Relaxed structures from a DFT study of the aqueous equilibrium [Co(NH3)3(H2O)3]²⁺ + NH3 ⇌ [Co(NH3)4(H2O)2]²⁺ + H2O

They can include metastable forms and fragments. Learned potentials proposed many of the starting structures.

A dissolved species (1 Co, 12 H and 4 N atoms, charge +2, quartet), relaxed in B3LYP-D4 in a continuum of water:
17
pbc="F F F"
Co 0 0 -0.001
N 1.114 1.088 -1.337
H 1.869 0.534 -1.752
H 0.549 1.443 -2.115
H 1.555 1.903 -0.9
N -0.854 -1.599 -0.961
H -0.153 -2.232 -1.359
H -1.46 -1.31 -1.735
H -1.434 -2.165 -0.332
N 1.212 -0.679 1.508
H 1.961 -1.288 1.161
H 1.669 0.087 2.013
H 0.695 -1.222 2.207
N -1.472 1.191 0.789
H -1.089 2.009 1.274
H -2.108 1.549 0.07
H -2.053 0.691 1.47

A dissolved species (1 Co, 14 H, 4 N and 1 O atoms, charge +2, quartet), relaxed in B3LYP-D4 in a continuum of water:
20
pbc="F F F"
Co -0.027 0.061 -0.123
N 0.107 1.126 -1.929
H -0.765 1.099 -2.464
H 0.326 2.115 -1.779
H 0.838 0.757 -2.544
N -0.427 -1.825 -0.895
H -0.547 -2.549 -0.182
H -1.284 -1.822 -1.458
H 0.322 -2.144 -1.518
N -1.595 1.108 0.747
H -2.417 1.125 0.135
H -1.902 0.722 1.643
H -1.345 2.087 0.916
N 1.893 0.412 0.588
H 2.602 0.051 -0.057
H 2.076 -0.017 1.499
H 2.082 1.414 0.688
O -0.244 -1.186 1.955
H -0.102 -0.638 2.743
H 0.411 -1.897 2.036

A dissolved species (1 Co, 16 H, 4 N and 2 O atoms, charge +2, quartet), relaxed in B3LYP-D4 in a continuum of water:
23
pbc="F F F"
Co 0.061 0.012 0.065
N -0.992 -1.849 0.388
H -2.007 -1.726 0.394
H -0.747 -2.296 1.276
H -0.79 -2.536 -0.344
N -0.614 0.098 -1.992
H -1.596 -0.171 -2.097
H -0.076 -0.527 -2.598
H -0.524 1.034 -2.394
N -1.623 1.16 0.786
H -2.236 0.626 1.406
H -1.322 1.982 1.316
H -2.211 1.509 0.025
N 1.287 1.76 -0.253
H 2.049 1.582 -0.912
H 1.725 2.083 0.613
H 0.76 2.553 -0.626
O 1.899 -1.131 -0.442
O 0.828 -0.079 2.137
H 2.268 -0.947 -1.32
H 1.835 -2.098 -0.394
H 0.3 -0.596 2.767
H 1.725 -0.444 2.199

A dissolved species (1 Co, 16 H, 4 N and 2 O atoms, charge +2, quartet), relaxed in B3LYP-D4 in a continuum of water:
23
pbc="F F F"
Co -0.002 0 0
N -1.473 -1.491 0.545
H -1.601 -2.176 -0.204
H -2.399 -1.105 0.748
H -1.195 -2.022 1.375
N 1.587 -1.387 0.494
H 1.646 -1.559 1.501
H 2.516 -1.072 0.203
H 1.44 -2.299 0.054
N -1.592 1.361 -0.556
H -2.478 0.896 -0.772
H -1.351 1.918 -1.38
H -1.788 2.028 0.195
N 1.468 1.517 -0.483
H 2.408 1.3 -0.143
H 1.554 1.659 -1.493
H 1.218 2.426 -0.084
O 0.039 -0.859 -2.039
O -0.045 0.86 2.039
H 0.754 0.704 2.567
H 0.807 -0.61 -2.577
H -0.733 -0.66 -2.593
H -0.781 0.573 2.602

A dissolved species (1 Co, 16 H, 4 N and 2 O atoms, charge +2, quartet), relaxed in B3LYP-D4 in a continuum of water:
23
pbc="F F F"
Co -0.032 0.04 0.011
N -1.8 -0.813 -0.863
H -2.65 -0.489 -0.394
H -1.9 -0.556 -1.849
H -1.817 -1.835 -0.829
N 1.331 -0.714 -1.472
H 1.508 -1.717 -1.382
H 0.974 -0.569 -2.421
H 2.242 -0.25 -1.433
N -0.279 1.934 -0.964
H -0.42 1.826 -1.972
H 0.526 2.555 -0.853
H -1.093 2.444 -0.611
N 0.282 -1.708 1.262
H -0.337 -2.486 1.02
H 0.114 -1.505 2.251
H 1.238 -2.069 1.2
O -1.345 0.903 1.614
O 1.669 0.92 1.177
H -1.729 0.252 2.223
H 1.881 1.854 1.026
H 2.514 0.452 1.076
H -0.877 1.532 2.185

A dissolved species (1 Co, 14 H, 4 N and 1 O atoms, charge +2, quartet), relaxed in B3LYP-D4 in a continuum of water:
20
pbc="F F F"
Co 0.024 -0.001 -0.161
N 1.359 1.568 0.085
H 1.253 2.062 0.975
H 2.331 1.246 0.04
H 1.257 2.269 -0.656
N 0.497 -0.541 -2.131
H 0.336 0.221 -2.796
H -0.061 -1.336 -2.459
H 1.479 -0.814 -2.233
N 0.468 -1.785 0.819
H 1.163 -1.651 1.559
H -0.359 -2.183 1.274
H 0.837 -2.509 0.196
N -1.98 0.468 -0.423
H -2.523 -0.352 -0.712
H -2.11 1.17 -1.158
H -2.43 0.837 0.419
O -0.534 0.66 2.121
H 0.219 0.571 2.727
H -1.224 0.101 2.513

A dissolved species (1 Co, 16 H, 4 N and 2 O atoms, charge +2, doublet), relaxed in B3LYP-D4 in a continuum of water:
23
pbc="F F F"
Co -0.007 0.016 0.045
N -0.452 1.775 0.889
H 0.399 2.28 1.156
H -0.977 2.403 0.274
H -1.012 1.684 1.742
N -0.021 0.879 -1.762
H 0.585 0.41 -2.441
H -0.961 0.878 -2.169
H 0.282 1.857 -1.743
N 0.401 -1.755 -0.796
H -0.004 -2.544 -0.284
H 0.058 -1.837 -1.757
H 1.41 -1.926 -0.836
N 0.044 -0.833 1.857
H 0.647 -1.659 1.905
H 0.375 -0.199 2.589
H -0.89 -1.141 2.145
O 2.304 0.53 0.238
O -2.327 -0.473 -0.095
H 2.755 0.527 -0.621
H 2.788 -0.125 0.765
H -2.54 -1.064 -0.835
H -2.858 0.321 -0.264

A dissolved species (1 Co, 14 H, 4 N and 1 O atoms, charge +2, doublet), relaxed in B3LYP-D4 in a continuum of water:
20
pbc="F F F"
Co -0.237 0.13 -0.082
N -0.002 1.251 1.549
H 0.791 1.896 1.499
H 0.145 0.689 2.394
H -0.829 1.829 1.732
N 0.749 1.489 -1.156
H 0.162 2.303 -1.364
H 1.575 1.85 -0.67
H 1.082 1.14 -2.059
N -1.389 -1.125 0.952
H -1.224 -1.109 1.963
H -2.383 -0.913 0.822
H -1.267 -2.1 0.661
N -0.643 -0.871 -1.757
H -1.287 -0.354 -2.365
H 0.203 -1.035 -2.311
H -1.067 -1.792 -1.611
O 1.64 -1.074 0.281
H 2.409 -0.52 0.489
H 1.57 -1.683 1.033

A dissolved species (1 Co, 12 H and 4 N atoms, charge +2, doublet), relaxed in B3LYP-D4 in a continuum of water:
17
pbc="F F F"
Co -0.002 0 0
N 0.123 -1.409 -1.385
H 1.001 -1.333 -1.912
H -0.63 -1.325 -2.077
H 0.083 -2.37 -1.034
N -0.124 1.41 1.385
H -0.026 2.369 1.039
H -1.027 1.371 1.871
H 0.592 1.291 2.11
N -0.082 -1.391 1.408
H -0.849 -2.051 1.24
H 0.776 -1.952 1.422
H -0.211 -1.039 2.361
N 0.081 1.39 -1.407
H -0.734 2.011 -1.368
H 0.902 1.994 -1.286
H 0.126 1.036 -2.367

A dissolved species (1 Co, 14 H, 4 N and 1 O atoms, charge +2, doublet), relaxed in B3LYP-D4 in a continuum of water:
20
pbc="F F F"
Co 0.068 0.068 -0.296
N -0.568 -1.612 -1.164
H -0.941 -2.254 -0.458
H -1.319 -1.469 -1.846
H 0.168 -2.126 -1.658
N -1.712 0.9 -0.609
H -1.93 1.648 0.055
H -2.482 0.228 -0.543
H -1.777 1.318 -1.543
N 0.76 1.804 0.404
H 1.752 1.962 0.205
H 0.265 2.623 0.04
H 0.663 1.84 1.424
N 1.881 -0.73 -0.107
H 2.426 -0.322 0.658
H 2.442 -0.603 -0.956
H 1.855 -1.739 0.069
O -0.557 -0.679 1.751
H 0.185 -0.768 2.37
H -1.181 -0.09 2.204

A dissolved species (1 Co, 16 H, 4 N and 2 O atoms, charge +2, doublet), relaxed in B3LYP-D4 in a continuum of water:
23
pbc="F F F"
Co 0.039 -0.019 -0.017
N 0.818 -1.86 0.071
H 1.341 -2.117 -0.771
H 1.474 -1.944 0.854
H 0.118 -2.595 0.204
N -1.501 -0.62 1.113
H -2.237 -1.047 0.544
H -1.947 0.14 1.634
H -1.235 -1.32 1.811
N 1.602 0.582 -1.113
H 1.802 1.583 -1.026
H 1.442 0.407 -2.109
H 2.472 0.098 -0.871
N -0.753 1.816 -0.147
H -1.771 1.83 -0.038
H -0.559 2.27 -1.044
H -0.379 2.437 0.577
O 1.231 0.561 1.954
O -1.106 -0.621 -2.009
H 1.801 1.337 1.832
H -1.337 -1.563 -2.03
H 0.642 0.81 2.683
H -1.956 -0.164 -2.101

A dissolved species (1 Co, 14 H, 4 N and 1 O atoms, charge +2, doublet), relaxed in B3LYP-D4 in a continuum of water:
20
pbc="F F F"
Co -0.131 0.208 -0.138
N -0.662 -0.828 -1.754
H -1.003 -0.217 -2.503
H 0.126 -1.35 -2.149
H -1.402 -1.517 -1.59
N -1.845 -0.304 0.742
H -2.036 -1.307 0.655
H -1.888 -0.093 1.743
H -2.644 0.175 0.314
N 1.476 0.88 -1.106
H 1.34 1.836 -1.451
H 1.738 0.318 -1.921
H 2.306 0.909 -0.506
N 0.309 1.406 1.394
H -0.183 2.303 1.322
H 0.041 1.007 2.298
H 1.304 1.632 1.468
O 1.021 -1.548 0.691
H 1.67 -1.297 1.367
H 0.463 -2.213 1.124

A dissolved species (1 Co, 12 H and 4 N atoms, charge +2, doublet), relaxed in B3LYP-D4 in a continuum of water:
17
pbc="F F F"
Co 0.002 0.002 -0.002
N 1.409 -0.013 1.39
H 2.334 0.172 0.987
H 1.476 -0.932 1.841
H 1.283 0.668 2.144
N 0.925 -1.469 -0.952
H 0.326 -2.299 -1.022
H 1.801 -1.783 -0.523
H 1.157 -1.205 -1.916
N -1.407 0.016 -1.391
H -1.481 0.936 -1.84
H -2.33 -0.176 -0.986
H -1.28 -0.663 -2.148
N -0.925 1.469 0.952
H -1.212 1.177 1.893
H -0.309 2.279 1.082
H -1.769 1.822 0.492

A dissolved species with 12 outer waters (1 Co, 40 H, 4 N and 14 O atoms, charge +2, quartet), relaxed in B3LYP-D4 in a continuum of water:
59
pbc="F F F"
Co -0.59 0.203 -0.293
N -1.3 -1.761 0.338
H -2.075 -1.73 1.002
H -0.55 -2.285 0.794
H -1.607 -2.327 -0.459
N -1.182 -0.157 -2.338
H -1.902 0.518 -2.62
H -1.575 -1.089 -2.482
H -0.406 -0.062 -2.997
N -2.461 1.096 0.31
H -3.022 0.47 0.891
H -2.333 1.956 0.846
H -3.034 1.336 -0.504
N 0.345 2.067 -0.815
H 1.054 1.952 -1.541
H 0.817 2.496 -0.017
H -0.33 2.759 -1.162
O 1.351 -0.842 -0.708
O 0.187 0.61 1.756
H 1.205 -1.56 -1.369
H 1.6 -1.333 0.119
H 0.077 -0.144 2.387
H 1.158 0.799 1.744
O -3.352 2.003 -2.571
H -2.869 2.813 -2.274
H -4.058 2.324 -3.151
O 4.194 -1.149 2.45
H 4.286 -1.222 3.412
H 3.787 -0.264 2.294
O -2.325 4.613 1.039
H -3.237 4.408 1.296
H -1.76 4.038 1.614
O 1.94 -2.363 1.465
H 2.054 -3.213 0.976
H 2.82 -2.088 1.816
O -0.687 3.08 2.592
H -0.429 2.165 2.323
H -0.966 3.005 3.517
O 0.168 -1.597 3.377
H -0.642 -2.129 3.375
H 0.772 -2.038 2.728
O 2.879 1.163 1.701
H 3.151 1.181 0.746
H 3.123 2.028 2.065
O -1.815 -3.513 -2.241
H -2.301 -3.367 -3.068
H -2.018 -4.429 -1.994
O -1.855 4.067 -1.584
H -2.056 4.296 -0.639
H -1.795 4.913 -2.052
O 2.055 -4.511 -0.231
H 1.482 -5.265 -0.023
H 1.625 -4.065 -0.999
O 3.411 0.905 -0.947
H 4.244 0.437 -1.11
H 2.706 0.211 -0.99
O 0.884 -3.038 -2.276
H -0.085 -3.225 -2.344
H 1.24 -3.146 -3.17

A dissolved species with 12 outer waters (1 Co, 36 H, 4 N and 12 O atoms, charge +2, quartet), relaxed in B3LYP-D4 in a continuum of water:
53
pbc="F F F"
Co 0.043 -0.704 -0.845
N 1.353 0.229 -2.107
H 2.098 -0.42 -2.396
H 0.905 0.588 -2.953
H 1.8 1.027 -1.639
N -1.304 -1.805 -1.926
H -0.884 -2.587 -2.435
H -1.781 -1.216 -2.614
H -2.028 -2.19 -1.308
N 1.095 -1.926 0.417
H 1.592 -2.692 -0.043
H 1.784 -1.363 0.928
H 0.457 -2.333 1.111
N -0.941 0.645 0.353
H -0.806 1.603 0.016
H -1.951 0.48 0.363
H -0.621 0.609 1.325
O 2.232 0.606 1.789
H 1.426 0.416 2.316
H 2.967 0.57 2.444
O 2.135 2.453 -0.186
H 2.173 1.833 0.589
H 2.808 3.129 -0.018
O 1.978 -0.897 5.128
H 2.029 -1.864 5.179
H 1.242 -0.711 4.497
O -3.896 0.37 -0.977
H -3.202 0.767 -1.567
H -4.297 1.117 -0.51
O -3.31 -1.944 0.363
H -3.57 -1.089 -0.062
H -4.14 -2.399 0.568
O -0.236 3.185 -1.345
H -0.585 3.975 -0.906
H 0.622 2.987 -0.895
O -1.95 1.348 -2.601
H -1.367 2.022 -2.19
H -2.295 1.759 -3.425
O 4.077 0.346 3.854
H 4.789 -0.286 3.674
H 3.405 -0.163 4.372
O 0.003 -0.18 3.313
H -0.624 0.413 3.754
H -0.537 -0.934 2.959
O 3.415 -1.942 -2.499
H 4.171 -1.755 -1.921
H 3.814 -2.092 -3.37
O -1.327 -2.278 2.234
H -2.06 -2.116 1.59
H -1.684 -2.908 2.877
O -2.987 2.398 -4.963
H -3.693 3.047 -4.813
H -2.333 2.875 -5.5
